Relaxed structures from a DFT study of one Ar atom in amorphous GeS2

They can include metastable forms, forms that only their symmetry keeps from distorting, and reference structures, such as a clean host or a free molecule. Many lattices were held, and may come from another functional. Learned potentials proposed many of the starting structures, and made any amorphous part.

A cell of the film with one added Ar (1 Ar, 34 Ge and 68 S atoms), relaxed in r2SCAN+rVV10:
103
Lattice="14.2272 -0.506 -0.2694 -0.4962 14.2241 -0.0402 -0.2698 -0.0432 13.937" pbc="T T T"
Ge 9.956 1.585 0.135
Ge 12.739 3.396 0.128
Ge 6.915 1.366 0.34
Ge 2.561 8.954 0.282
S 8.613 10.052 0.678
S 13.511 1.399 0.756
S 4.801 1.423 0.929
S -0.068 5.481 1.085
S 8.679 6.277 1.105
S 11.713 12.4 1.1
S 10.887 3.438 1.341
S 11.809 8.686 1.33
Ge 11.023 6.132 1.476
S 5.775 8.066 1.527
S 5.641 11.809 1.656
Ge 7.998 8.203 1.844
S 8.411 1.05 1.861
S 5.441 4.866 1.979
Ge -0.461 13.563 2.334
S 2.726 9.564 2.413
Ge 12.044 10.674 2.415
Ge 4.922 9.846 2.501
Ge 4.574 2.921 2.578
S 2.364 2.61 2.691
S -0.067 11.459 3.194
S 2.106 6.206 3.674
S 11.433 6.19 3.78
Ge 6.023 12.199 3.797
S 13.669 3.318 3.957
S 8.349 8.421 4.028
S 8.176 12.65 4.016
S 12.271 -0.025 4.051
Ge 6.239 4.837 4.088
Ge 1.658 4.084 4.199
S 10.818 10.604 4.286
S 8.423 4.623 4.386
S 4.667 13.809 4.506
S 5.555 2.77 4.561
Ge 9.479 6.589 4.643
S 5.429 10.219 4.636
Ge 13.255 1.596 5.309
S 5.453 6.502 5.356
Ge 11.498 12.403 5.38
Ar 13.791 8.653 5.491
Ge 3.269 6.12 5.578
S 8.294 1.253 6.084
Ge 8.157 13.268 6.138
S 2.618 4.072 6.217
S 13.385 11.933 6.462
S 0.854 1.28 6.579
S 11.572 2.256 6.599
Ge 4.815 13.397 6.685
S 9.553 7.365 6.771
S 13.064 5.744 6.92
S 2.554 7.752 6.93
S 2.902 12.33 7.001
S 10.085 12.732 7.093
S 6.599 12.182 7.297
S 13.57 13.687 7.493
S 7.014 4.019 7.642
Ge 7.193 1.82 7.914
Ge 12.435 3.841 7.903
S 5.128 0.957 8.025
Ge 11.249 6.55 7.951
S 5.794 8.266 8.268
Ge 3.818 7.403 8.72
S 10.708 4.654 9.052
S 3.833 5.219 9.14
S 0.863 10.99 9.195
Ge 2.735 12.201 9.21
S -0.131 3.311 9.254
S 12.053 8.181 9.298
S 8.644 9.221 9.401
Ge 5.938 4.592 9.515
S 8.483 1.319 9.699
S 4.696 11.501 10.037
Ge 6.949 7.987 10.14
S 2.673 -0.119 10.274
S 2.713 8.342 10.407
S 5.227 2.846 10.733
S 7.354 5.849 10.702
Ge 10.399 8.746 10.683
S 0.219 11.143 11.131
S 13.379 -0.128 11.187
Ge 7.052 1.735 11.328
Ge -0.257 4.088 11.31
S 0.112 6.26 11.263
Ge 4.179 9.741 11.288
Ge 0.505 13.33 11.492
S 11.93 3.273 11.915
S 6.073 8.845 11.993
S 10.956 10.487 11.995
S 9.834 7.343 12.331
S 6.534 -0.074 12.502
S 1.376 3.098 12.465
S 7.774 2.99 13.091
Ge 0.197 1.327 13.188
S 3.327 10.581 13.159
Ge 0.602 6.659 13.383
Ge 10.134 9.18 13.609
S 1.036 13.821 13.638
S 0.133 8.81 13.699
S 2.8 6.772 13.814

A cell of the film with one added Ar (1 Ar, 34 Ge and 68 S atoms), relaxed in r2SCAN+rVV10:
103
Lattice="14.2272 -0.506 -0.2694 -0.4962 14.2241 -0.0402 -0.2698 -0.0432 13.937" pbc="T T T"
Ge 9.882 1.654 0.044
Ge 12.785 3.254 0.186
Ge 2.501 8.924 0.187
Ge 6.848 1.453 0.315
S 8.545 10.065 0.704
Ar 10.709 12.826 0.691
S 13.593 1.255 0.785
S 4.752 1.484 0.961
S -0.081 5.434 1.09
S 8.672 6.319 1.13
S 11.839 8.648 1.259
S 10.912 3.327 1.369
Ge 11.03 6.136 1.516
S 5.725 8.101 1.542
S 5.516 11.869 1.621
S 8.372 1.101 1.797
Ge 7.961 8.223 1.883
S 5.416 4.916 1.992
S -0.309 12.196 2.183
S 2.673 9.473 2.373
Ge 4.877 9.895 2.479
Ge 4.534 2.983 2.61
S 2.329 2.652 2.715
Ge 12.57 10.203 2.798
S 2.095 6.262 3.614
S 11.403 6.272 3.833
S 10.715 10.917 3.795
Ge 1.203 11.378 3.77
Ge 5.946 12.272 3.756
S 12.024 0.195 3.945
S 13.607 3.469 3.889
S 8.099 12.72 3.954
Ge 6.203 4.912 4.107
S 8.31 8.489 4.059
Ge 1.601 4.16 4.175
S 8.386 4.697 4.404
S -0.256 9.643 4.378
S 4.643 13.91 4.47
S 5.503 2.856 4.601
S 5.347 10.295 4.612
Ge 9.444 6.66 4.682
Ge 11.426 12.541 5.13
Ge 13.103 1.726 5.189
S 5.404 6.583 5.359
Ge 3.215 6.205 5.541
S 8.291 1.305 6.073
S 13.376 11.981 6.067
Ge 8.137 13.315 6.091
S 2.53 4.179 6.21
S 0.735 1.377 6.381
S 11.505 2.423 6.567
Ge 4.798 13.462 6.644
S 9.505 7.417 6.818
S 2.49 7.864 6.863
S 2.91 12.331 6.891
S 10.083 12.682 6.937
S 13.057 5.878 6.965
S 13.562 13.67 7.231
S 6.576 12.239 7.256
S 6.981 4.077 7.6
Ge 7.167 1.879 7.89
Ge 12.431 3.941 7.904
S 5.099 1.009 7.993
Ge 11.22 6.631 7.995
S 5.721 8.399 8.244
Ge 3.746 7.512 8.663
S 10.725 4.731 9.104
S 3.786 5.325 9.068
S 0.762 11.043 9.077
Ge 2.642 12.239 9.086
S -0.175 3.319 9.225
S 11.998 8.271 9.345
S 8.583 9.322 9.423
Ge 5.885 4.678 9.453
S 8.433 1.414 9.699
S 2.57 -0.041 10.045
S 4.57 11.586 10.032
Ge 6.876 8.077 10.112
S 2.614 8.413 10.358
S 7.306 5.936 10.635
S 5.152 2.939 10.667
Ge 10.327 8.813 10.712
S 0.252 11.177 11.058
S 13.388 -0.124 11.189
Ge 4.084 9.799 11.248
Ge 6.975 1.848 11.303
Ge -0.278 4.048 11.305
S 0.033 6.233 11.254
Ge 0.533 13.374 11.399
S 11.95 3.16 11.97
S 5.97 8.9 11.967
S 10.884 10.553 12.024
S 1.385 3.107 12.443
S 9.76 7.409 12.355
S 6.438 0.035 12.463
S 7.67 3.105 13.075
Ge 0.269 1.291 13.18
S 3.259 10.594 13.158
Ge 0.546 6.606 13.367
S 1.201 13.848 13.485
S 0.08 8.774 13.642
Ge 10.084 9.237 13.646
S 2.761 6.75 13.762

A cell of the film with one added Ar (1 Ar, 34 Ge and 68 S atoms), relaxed in r2SCAN+rVV10:
103
Lattice="14.2272 -0.506 -0.2694 -0.4962 14.2241 -0.0402 -0.2698 -0.0432 13.937" pbc="T T T"
Ge 9.869 1.577 0.089
Ge 12.777 3.215 0.175
Ge 2.511 8.914 0.183
Ge 6.813 1.484 0.324
S 8.63 10.079 0.705
S 13.551 1.195 0.767
S 4.713 1.538 0.961
S -0.084 5.398 1.077
S 8.679 6.335 1.141
S 11.876 8.593 1.305
S 10.901 3.293 1.355
Ge 11.03 6.108 1.531
S 5.763 8.136 1.525
S 5.535 11.891 1.622
S 8.313 1.106 1.826
Ge 7.994 8.253 1.891
S 5.383 4.954 2.008
S -0.315 12.18 2.143
S 2.687 9.479 2.367
Ge 4.89 9.915 2.469
Ge 4.498 3.022 2.619
S 2.294 2.685 2.729
Ge 12.579 10.202 2.802
S 2.05 6.299 3.626
S 10.713 10.962 3.737
Ge 1.208 11.408 3.743
S 11.399 6.225 3.845
Ge 5.954 12.288 3.76
S 12.018 0.207 3.924
S 13.572 3.482 3.882
S 8.105 12.739 3.97
Ge 6.171 4.94 4.119
S 8.335 8.503 4.07
Ge 1.562 4.195 4.184
S 8.354 4.708 4.41
S -0.243 9.684 4.409
S 4.658 13.934 4.467
S 5.462 2.889 4.614
S 5.351 10.309 4.606
Ge 9.445 6.654 4.684
Ge 11.424 12.558 5.11
Ge 13.092 1.732 5.177
S 5.371 6.618 5.359
Ge 3.18 6.242 5.546
S 13.377 11.996 6.045
S 8.285 1.338 6.079
Ge 8.141 13.348 6.101
S 2.488 4.22 6.22
S 0.733 1.389 6.357
S 11.502 2.405 6.573
Ge 4.804 13.489 6.642
S 9.532 7.407 6.817
S 2.498 7.913 6.88
S 2.922 12.346 6.875
S 10.092 12.705 6.93
S 13.079 5.843 6.962
S 13.565 13.684 7.212
S 6.582 12.271 7.266
S 6.959 4.116 7.604
Ge 7.154 1.917 7.89
Ge 12.439 3.915 7.908
S 5.092 1.034 7.993
Ge 11.248 6.611 7.99
S 5.757 8.398 8.256
Ge 3.768 7.529 8.665
S 3.772 5.339 9.046
S 10.735 4.718 9.103
S 0.787 11.02 9.053
Ge 2.652 12.238 9.068
S -0.173 3.283 9.227
S 12.056 8.228 9.351
S 8.673 9.211 9.403
Ge 5.863 4.694 9.464
S 8.418 1.489 9.706
S 2.563 -0.051 10.033
S 4.581 11.601 10.021
Ge 6.908 8.075 10.129
S 2.663 8.41 10.387
S 5.128 2.963 10.682
S 7.245 5.932 10.705
Ge 10.398 8.757 10.737
Ar 8.247 12.384 10.803
S 0.286 11.141 11.037
S 13.385 -0.173 11.173
S 0.07 6.191 11.247
Ge 6.948 1.869 11.311
Ge -0.276 4.01 11.307
Ge 4.12 9.82 11.255
Ge 0.541 13.341 11.386
S 11.943 3.141 11.959
S 6.046 8.993 11.963
S 11.004 10.48 12.058
S 9.803 7.364 12.38
S 6.347 0.076 12.474
S 1.372 3.058 12.455
S 7.7 3.087 13.083
Ge 0.249 1.239 13.174
S 3.275 10.591 13.167
Ge 0.562 6.579 13.363
S 1.202 13.811 13.474
S 0.093 8.75 13.626
Ge 10.153 9.189 13.667
S 2.774 6.737 13.775

A cell of the film with one added Ar (1 Ar, 34 Ge and 68 S atoms), relaxed in r2SCAN+rVV10:
103
Lattice="14.2272 -0.506 -0.2694 -0.4962 14.2241 -0.0402 -0.2698 -0.0432 13.937" pbc="T T T"
Ge 9.941 1.441 0.218
Ge 2.421 8.917 0.195
Ge 6.865 1.494 0.266
Ge 12.738 3.209 0.253
S 8.547 10.14 0.721
S 13.593 1.218 0.824
S 4.748 1.703 0.82
S 8.643 6.388 1.109
S -0.169 5.426 1.159
S 11.782 8.603 1.226
S 10.876 3.237 1.445
Ge 10.977 6.126 1.523
S 5.715 8.15 1.498
S 5.433 11.898 1.618
S 8.25 1.077 1.86
Ge 7.942 8.287 1.887
S -0.308 12.118 2.014
S 5.301 5.041 2.147
S 2.623 9.456 2.382
Ge 4.821 9.908 2.453
Ge 4.539 3.026 2.622
Ge 12.573 10.18 2.713
S 2.342 2.633 2.755
S 10.722 10.976 3.641
S 2.079 6.245 3.684
Ge 1.195 11.405 3.669
S 11.382 6.31 3.832
Ge 5.904 12.25 3.754
S 8.074 12.61 3.923
S 12.013 0.202 3.971
S 13.605 3.462 3.952
S 8.283 8.531 4.068
Ge 1.6 4.132 4.219
Ge 6.192 4.902 4.197
S -0.267 9.682 4.348
S 8.392 4.733 4.367
S 4.634 13.891 4.504
S 5.573 2.794 4.578
S 5.284 10.272 4.591
Ge 9.423 6.701 4.685
Ge 11.445 12.503 5.082
Ge 13.078 1.72 5.245
S 5.406 6.527 5.508
Ge 3.207 6.168 5.603
S 8.326 1.182 6.022
S 13.404 11.948 6.007
Ge 8.151 13.195 6.059
S 2.554 4.123 6.242
S 0.699 1.367 6.455
S 11.475 2.432 6.61
Ge 4.811 13.406 6.669
S 9.48 7.445 6.827
S 2.451 7.814 6.914
S 2.925 12.273 6.92
S 10.095 12.545 6.891
S 13.019 5.891 6.985
S 6.584 12.157 7.249
S 13.527 13.605 7.231
S 7.138 3.965 7.514
Ge 7.248 1.771 7.859
Ge 12.405 3.956 7.94
S 5.163 0.953 8.024
Ge 11.187 6.652 8.015
S 5.675 8.584 8.195
Ge 3.793 7.533 8.659
S 3.958 5.342 9.043
S 10.707 4.755 9.141
S 0.763 11.028 9.129
Ge 2.643 12.222 9.115
S -0.208 3.341 9.277
Ge 6.073 4.696 9.328
S 11.97 8.309 9.347
S 8.589 9.536 9.398
S 8.54 1.28 9.642
S 2.564 -0.03 10.011
Ge 6.917 8.201 9.992
S 4.553 11.6 10.113
S 7.598 6.074 10.213
S 2.641 8.359 10.379
S 5.363 2.983 10.604
Ge 10.302 8.918 10.691
S 0.26 11.21 11.108
S 13.412 -0.095 11.217
Ge 7.121 1.795 11.253
S -0.111 6.255 11.32
Ge 4.097 9.76 11.266
Ge -0.348 4.059 11.36
Ge 0.559 13.412 11.411
S 6.012 8.858 11.916
S 11.892 3.122 12.036
S 10.894 10.618 12.051
S 9.684 7.496 12.304
S 6.404 0.055 12.433
S 1.346 3.171 12.497
Ar 5.516 5.521 12.877
S 7.922 2.98 13.024
Ge 0.285 1.315 13.215
S 3.258 10.54 13.176
Ge 0.412 6.622 13.429
S 1.264 13.905 13.481
Ge 10.052 9.28 13.629
S -0.001 8.811 13.655
S 2.62 6.729 13.829

A cell of the film with one added Ar (1 Ar, 34 Ge and 68 S atoms), relaxed in r2SCAN+rVV10:
103
Lattice="14.2272 -0.506 -0.2694 -0.4962 14.2241 -0.0402 -0.2698 -0.0432 13.937" pbc="T T T"
Ge 6.837 1.515 0.248
Ge 2.45 8.829 0.163
Ge 9.899 1.466 0.381
Ge 12.655 3.199 0.423
S 4.702 1.687 0.731
S 8.554 10.203 0.65
S 13.532 1.193 0.907
S 8.633 6.443 1.031
S 11.759 8.644 1.237
S -0.204 5.399 1.3
Ge 10.96 6.154 1.483
S 5.726 8.186 1.455
S 5.397 11.93 1.627
S 10.824 3.241 1.66
Ge 7.95 8.346 1.813
S 8.125 1.099 1.924
S 5.373 5.002 1.937
S -0.285 12.132 2.01
S 2.647 9.399 2.349
Ge 4.824 9.922 2.445
Ge 4.525 3.039 2.508
S 2.328 2.644 2.708
Ge 12.587 10.21 2.719
S 2.121 6.24 3.596
Ge 1.238 11.37 3.626
S 10.744 11.017 3.652
S 11.38 6.386 3.789
Ge 5.881 12.272 3.765
S 8.061 12.604 3.923
S 12.067 0.228 3.98
Ge 6.259 4.907 4.003
S 8.305 8.589 3.99
S 13.633 3.522 4.052
Ge 1.635 4.145 4.196
S 8.447 4.747 4.238
S -0.257 9.702 4.349
S 5.601 2.825 4.442
S 4.621 13.915 4.532
Ge 9.405 6.74 4.621
S 5.265 10.288 4.588
Ge 11.469 12.539 5.098
Ge 13.062 1.757 5.295
S 5.514 6.557 5.3
Ge 3.326 6.201 5.471
S 8.282 1.18 5.986
S 13.424 11.993 6.038
Ge 8.148 13.204 6.054
S 2.693 4.163 6.163
S 0.661 1.443 6.576
S 11.346 2.379 6.568
S 2.7 7.947 6.721
Ge 4.827 13.463 6.704
S 9.327 7.457 6.781
S 12.717 5.795 6.855
S 10.098 12.581 6.893
S 2.921 12.364 6.97
S 6.584 12.183 7.263
S 13.507 13.627 7.293
S 7.267 4.003 7.477
Ge 7.309 1.816 7.866
Ge 12.136 3.925 7.959
Ge 11.018 6.668 7.989
S 5.215 1.019 8.063
S 5.854 8.617 8.144
Ge 3.953 7.586 8.528
Ar 1.173 5.849 8.839
S 4.171 5.392 8.877
S 13.56 2.699 9.167
S 10.515 4.818 9.187
S 0.783 11.062 9.177
Ge 2.653 12.271 9.165
Ge 6.25 4.769 9.302
S 11.957 8.304 9.252
S 8.647 9.617 9.431
S 8.614 1.341 9.649
Ge 7.003 8.243 10.001
S 2.556 0.002 10.09
S 4.577 11.633 10.132
S 2.73 8.361 10.235
S 7.652 6.124 10.376
S 5.477 3.119 10.625
Ge 10.378 8.966 10.677
Ge 13.585 3.57 11.2
Ge 4.127 9.751 11.22
S 0.264 11.226 11.153
S 13.342 -0.136 11.275
Ge 7.198 1.869 11.268
S 13.706 5.784 11.258
Ge 0.532 13.433 11.469
S 6.022 8.839 11.904
S 10.986 10.662 12.036
S 11.674 3.087 12.247
S 9.76 7.548 12.288
S 6.473 0.097 12.393
S 1.142 3.234 12.514
S 7.937 3.022 13.092
S 3.247 10.472 13.136
Ge 0.183 1.333 13.262
Ge 0.327 6.578 13.533
S 1.219 13.975 13.53
Ge 10.087 9.346 13.604
S 2.581 6.634 13.705
S -0.002 8.777 13.782

A cell of the film with one added Ar (1 Ar, 34 Ge and 68 S atoms), relaxed in r2SCAN+rVV10:
103
Lattice="14.2272 -0.506 -0.2694 -0.4962 14.2241 -0.0402 -0.2698 -0.0432 13.937" pbc="T T T"
Ge 10.34 9.246 -0.16
Ge 9.98 1.486 0.165
Ge 12.845 3.175 0.233
Ge 2.51 8.882 0.16
Ge 6.912 1.429 0.326
S 13.666 1.169 0.824
S 4.8 1.518 0.932
S 8.601 10.102 0.894
S -0.044 5.397 1.088
S 8.761 6.372 1.323
S 11.888 8.582 1.312
S 10.967 3.235 1.404
S 5.8 8.081 1.63
S 5.488 11.857 1.618
Ge 11.086 6.134 1.787
S -0.264 12.156 1.779
S 8.371 1.078 1.871
S 5.471 4.921 2.017
Ge 8.014 8.265 2.087
S 2.68 9.436 2.348
Ge 4.88 9.877 2.48
Ge 4.571 2.989 2.602
Ge 12.668 10.293 2.642
S 2.361 2.675 2.697
Ge 1.329 11.566 3.398
S 10.8 11.142 3.497
S 2.183 6.28 3.606
Ge 5.939 12.254 3.75
S 12.023 0.338 3.867
S 13.644 3.587 3.87
S 8.102 12.642 3.938
Ge 6.228 4.888 4.141
S 11.409 6.334 4.1
Ge 1.646 4.188 4.16
S 8.358 8.521 4.273
S -0.096 9.904 4.271
S 8.408 4.67 4.428
S 4.687 13.916 4.481
S 5.511 2.836 4.608
S 5.312 10.291 4.616
Ge 9.405 6.63 4.881
Ge 11.494 12.646 4.984
Ge 13.096 1.843 5.144
S 5.459 6.558 5.409
Ge 3.264 6.204 5.553
S 13.495 12.14 5.854
S 8.313 1.263 6.056
Ge 8.177 13.276 6.059
S 2.562 4.182 6.202
S 0.739 1.535 6.335
Ar 11.747 9.331 6.409
S 11.488 2.46 6.542
Ge 4.835 13.428 6.648
S 10.168 12.67 6.823
S 2.512 7.838 6.885
S 2.951 12.277 6.852
S 9.269 7.09 7.095
S 12.985 5.86 7.166
S 6.626 12.214 7.259
S -0.119 0.033 7.429
S 7.051 4.022 7.63
Ge 7.203 1.819 7.89
S 5.125 0.972 7.997
Ge 12.413 3.86 7.995
Ge 11.107 6.483 8.21
S 5.729 8.396 8.271
Ge 3.767 7.474 8.682
S 0.731 11.035 9.048
Ge 2.633 12.201 9.039
S 3.844 5.285 9.09
S -0.182 3.207 9.253
S 10.704 4.532 9.256
Ge 5.949 4.642 9.472
S 8.566 9.373 9.524
S 11.919 8.072 9.596
S 8.465 1.291 9.682
S 2.573 -0.068 9.984
S 4.55 11.563 10.026
Ge 6.872 8.076 10.144
S 2.605 8.39 10.349
S 7.352 5.937 10.638
S 5.241 2.913 10.713
Ge 10.244 8.782 10.86
S 0.314 11.138 11.055
S 0.1 6.129 11.233
Ge 4.07 9.778 11.244
S 13.448 -0.193 11.257
Ge 7.054 1.775 11.311
Ge -0.247 3.951 11.333
Ge 0.606 13.336 11.403
S 11.994 3.08 12.025
S 5.936 8.864 11.999
S 10.877 10.51 12.157
S 6.47 -0.011 12.492
S 1.44 3.053 12.465
S 9.611 7.408 12.503
S 7.836 2.996 13.068
Ge 0.359 1.229 13.224
S 3.254 10.571 13.16
Ge 0.588 6.535 13.345
S 1.364 13.832 13.453
S 0.096 8.703 13.6
S 2.805 6.718 13.75

A cell of the film (34 Ge and 68 S atoms), relaxed in r2SCAN+rVV10:
102
Lattice="14.2272 -0.506 -0.2694 -0.4962 14.2241 -0.0402 -0.2698 -0.0432 13.937" pbc="T T T"
Ge 9.919 1.548 0.148
Ge 12.783 3.222 0.196
Ge 2.489 8.911 0.183
Ge 6.865 1.465 0.318
S 8.565 10.112 0.724
S 13.577 1.207 0.78
S 4.753 1.551 0.909
S -0.082 5.406 1.092
S 8.678 6.365 1.135
S 11.841 8.641 1.245
S 10.917 3.301 1.386
Ge 11.026 6.143 1.535
S 5.738 8.126 1.539
S 5.488 11.884 1.625
S 8.325 1.12 1.863
Ge 7.968 8.267 1.902
S 5.408 4.955 2.006
S -0.299 12.183 2.097
S 2.66 9.462 2.37
Ge 4.86 9.904 2.476
Ge 4.537 3.009 2.594
S 2.333 2.661 2.709
Ge 12.574 10.222 2.753
S 2.101 6.265 3.629
S 10.709 10.998 3.673
Ge 1.204 11.405 3.715
S 11.401 6.298 3.848
Ge 5.925 12.273 3.762
S 12.006 0.231 3.934
S 13.61 3.489 3.892
S 8.081 12.696 3.957
Ge 6.205 4.921 4.116
S 8.314 8.522 4.08
Ge 1.605 4.161 4.178
S 8.39 4.719 4.403
S -0.268 9.691 4.369
S 4.638 13.921 4.477
S 5.519 2.854 4.579
S 5.318 10.297 4.612
Ge 9.44 6.684 4.697
Ge 11.422 12.558 5.086
Ge 13.087 1.751 5.189
S 5.407 6.576 5.386
Ge 3.217 6.196 5.558
S 13.376 11.991 6.013
S 8.291 1.289 6.067
Ge 8.132 13.299 6.089
S 2.54 4.162 6.21
S 0.715 1.392 6.381
S 11.486 2.453 6.562
Ge 4.791 13.462 6.648
S 9.498 7.43 6.837
S 2.486 7.842 6.889
S 2.91 12.318 6.879
S 10.087 12.655 6.906
S 13.053 5.893 6.99
S 13.547 13.664 7.206
S 6.569 12.237 7.263
S 7.014 4.059 7.619
Ge 7.174 1.858 7.889
Ge 12.417 3.952 7.916
S 5.096 1.012 7.994
Ge 11.215 6.647 8.016
S 5.72 8.399 8.251
Ge 3.756 7.489 8.679
S 10.717 4.745 9.122
S 3.815 5.301 9.081
S 0.755 11.025 9.068
Ge 2.635 12.219 9.072
S -0.203 3.302 9.228
S 11.994 8.29 9.362
S 8.577 9.359 9.431
Ge 5.919 4.669 9.471
S 8.444 1.351 9.682
S 2.564 -0.057 10.021
S 4.56 11.573 10.031
Ge 6.883 8.09 10.115
S 2.617 8.393 10.368
S 7.337 5.951 10.631
S 5.206 2.938 10.707
Ge 10.321 8.853 10.72
S 0.265 11.158 11.055
S 13.395 -0.149 11.182
Ge 7.021 1.81 11.307
Ge -0.297 4.021 11.311
S 0.023 6.206 11.255
Ge 4.08 9.789 11.253
Ge 0.544 13.357 11.389
S 11.933 3.139 11.982
S 5.972 8.9 11.973
S 10.882 10.59 12.042
S 1.371 3.089 12.448
S 9.746 7.442 12.354
S 6.448 0.02 12.485
S 7.784 3.042 13.066
Ge 0.268 1.263 13.179
S 3.251 10.583 13.162
Ge 0.542 6.581 13.366
S 1.225 13.838 13.469
S 0.071 8.75 13.633
Ge 10.083 9.26 13.65
S 2.757 6.737 13.765

A cell of the film with one added Ar (1 Ar, 34 Ge and 68 S atoms), relaxed in r2SCAN+rVV10:
103
Lattice="13.929 0.1517 0.3745 0.147 13.489 0.2666 0.3714 0.2651 14.7419" pbc="T T T"
S 8.282 0.462 0.32
Ge 8.753 6.309 0.503
Ge 6.312 1.278 0.689
S 1.334 10.827 0.933
S 12.063 2.136 1.006
S 3.115 2.816 0.978
S 10.041 7.813 1.546
S 4.703 5.807 1.718
Ge 2.662 6.698 1.796
S 13.159 8.376 2.165
S 8.3 5.022 2.283
S 1.12 0.733 2.618
Ge 0.914 9.427 2.607
S 1.285 5.188 2.695
Ge 12.847 1.046 2.796
S 5.908 1.822 2.819
S 11.863 12.618 2.817
S 11.842 5.019 2.878
Ge 9.986 6.225 3.118
S 2.815 8.412 3.209
Ge 13.373 6.528 3.379
S 7.195 8.825 3.353
S 4.864 11.7 4.139
S 8.148 12.43 4.174
S 10.712 9.799 4.268
Ge 6.181 13.498 4.328
S 6.029 7.502 4.412
S 3.156 3.011 4.483
S 0.446 10.578 4.477
Ge 6.835 10.679 4.539
Ge 1.43 1.629 4.643
Ge 12.261 11.355 4.602
S 12.081 1.782 4.784
Ar 8.704 2.616 4.858
S 9.61 6.727 5.26
S 13.553 3.025 5.473
S 13.309 7.169 5.515
Ge 11.314 8.13 5.595
S 5.819 0.986 6.077
S 2.142 13.32 6.102
S 5.483 4.695 6.182
Ge 3.437 3.847 6.524
S 11.704 12.395 6.521
Ge 6.226 8.106 6.59
S 7.225 10.074 6.662
S 1.948 5.492 6.823
Ge 3.815 0.509 6.929
S 4.099 8.593 7.143
S 11.27 8.599 7.772
S 9.597 3.911 7.869
S 7.442 6.9 8.05
Ge 11.601 10.771 8.031
S 3.237 2.316 8.135
Ge 3.089 6.905 8.144
S 4.476 12.108 8.236
Ge 6.084 5.153 8.276
S 8.357 0.449 9.021
S 13.688 10.818 9.081
S 11.957 0.756 9.317
S 12.719 4.479 9.339
S 1.465 7.93 9.315
Ge 8.516 2.631 9.354
S 4.354 5.736 9.534
S 6.442 3.385 9.58
S 10.087 11.003 9.602
Ge 13.718 12.851 9.738
Ge 10.56 4.608 9.761
Ge 3.143 11.786 9.98
S 1.578 13.452 10.281
S 1.709 4.556 10.439
S 9.833 6.61 10.388
Ge 10.254 13.086 10.413
Ge 2.55 9.437 10.567
S 4.56 8.649 10.979
S 9.768 3.029 11.144
Ge 13.509 4.617 11.428
S 7.478 10.085 11.65
S 4.443 12.31 11.738
S 3.756 2.213 12.084
Ge 5.335 10.316 12.228
S 12.879 2.647 12.323
S 13.065 6.63 12.288
Ge 2.706 4.156 12.371
Ge 10.843 6.79 12.376
S 1.357 9.972 12.399
S 10.49 13.058 12.553
S 4.323 5.574 12.914
S 10.643 8.927 12.951
Ge 8.202 12.872 13.434
Ge 8.508 9.385 13.532
S 10.196 5.238 13.837
S 1.117 4.379 13.94
S 1.409 0.577 14.063
Ge 3.47 1.49 14.161
Ge 14.054 2.555 14.223
S 7.415 7.549 14.222
Ge 2.63 9.645 14.228
S 6.81 3.544 14.396
S 4.845 10 14.374
S 2.155 7.514 14.57
Ge 4.885 4.544 14.825
S 8.593 11.036 14.933
S 5.236 13.567 14.965

A cell of the film with one added Ar (1 Ar, 34 Ge and 68 S atoms), relaxed in r2SCAN+rVV10:
103
Lattice="13.929 0.1517 0.3745 0.147 13.489 0.2666 0.3714 0.2651 14.7419" pbc="T T T"
S 8.243 0.413 0.316
Ge 8.774 6.301 0.478
Ge 6.302 1.279 0.718
S 12.011 2.155 1.009
S 3.105 2.83 1.018
S 1.496 10.857 0.988
S 10.05 7.829 1.508
S 4.728 5.805 1.734
Ge 2.694 6.711 1.832
S 13.197 8.432 2.163
S 8.336 5.027 2.272
Ge 0.962 9.456 2.627
S 1.051 0.775 2.652
S 1.295 5.207 2.699
Ge 12.781 1.101 2.827
S 11.877 5.068 2.848
S 5.992 1.858 2.859
S 11.811 12.668 2.869
Ge 10.009 6.254 3.093
S 2.828 8.401 3.275
Ge 13.399 6.575 3.37
S 7.191 8.845 3.357
S 4.862 11.73 4.138
S 8.15 12.433 4.213
S 10.726 9.823 4.266
S 6.039 7.501 4.406
Ge 6.191 13.518 4.351
S 3.117 3.005 4.5
S 0.463 10.623 4.479
Ge 6.822 10.69 4.554
Ge 12.269 11.381 4.617
Ge 1.37 1.651 4.682
S 12.004 1.852 4.809
S 9.63 6.748 5.237
S 13.497 3.061 5.516
S 13.329 7.202 5.509
Ge 11.329 8.151 5.587
S 5.81 1.003 6.096
S 2.11 13.338 6.125
S 5.455 4.705 6.173
Ge 3.415 3.849 6.534
S 11.723 12.408 6.543
Ge 6.216 8.098 6.587
S 7.202 10.072 6.674
S 1.925 5.489 6.846
Ge 3.799 0.52 6.937
S 4.086 8.578 7.139
S 9.596 3.883 7.787
S 11.279 8.602 7.767
S 7.436 6.891 8.038
Ge 11.619 10.771 8.039
S 3.23 2.322 8.152
Ge 3.081 6.897 8.158
S 4.458 12.106 8.22
Ge 6.073 5.149 8.264
S 8.358 0.439 8.912
S 13.698 10.808 9.099
S 11.963 0.752 9.33
Ge 8.514 2.615 9.281
S 12.738 4.429 9.297
S 1.472 7.92 9.348
S 4.353 5.725 9.539
S 6.447 3.376 9.553
S 10.093 10.995 9.599
Ge 10.572 4.573 9.682
Ge 13.722 12.844 9.745
Ge 3.147 11.782 9.982
S 9.842 6.568 10.329
S 1.579 13.44 10.303
S 1.712 4.518 10.444
Ge 10.221 13.095 10.364
Ge 2.578 9.428 10.579
S 4.592 8.641 10.961
S 9.778 3 11.066
Ge 13.501 4.573 11.397
S 7.506 10.071 11.602
S 4.472 12.309 11.722
S 3.734 2.189 12.131
S 13.057 6.59 12.241
Ge 5.372 10.315 12.195
S 12.866 2.621 12.328
Ge 10.836 6.741 12.325
Ge 2.685 4.138 12.394
S 1.415 9.971 12.426
S 10.383 13.146 12.505
S 4.305 5.557 12.926
S 10.644 8.88 12.886
Ge 8.127 12.844 13.428
Ge 8.519 9.354 13.483
S 10.196 5.21 13.811
S 1.095 4.38 13.957
S 1.371 0.584 14.117
Ge 3.439 1.49 14.215
Ge 14.021 2.561 14.244
S 7.428 7.521 14.189
Ge 2.707 9.659 14.248
S 4.923 10.001 14.349
S 6.796 3.531 14.401
Ar 12.557 11.429 14.509
S 2.203 7.539 14.604
Ge 4.878 4.541 14.843
S 8.611 11.001 14.89
S 5.199 13.571 15.045
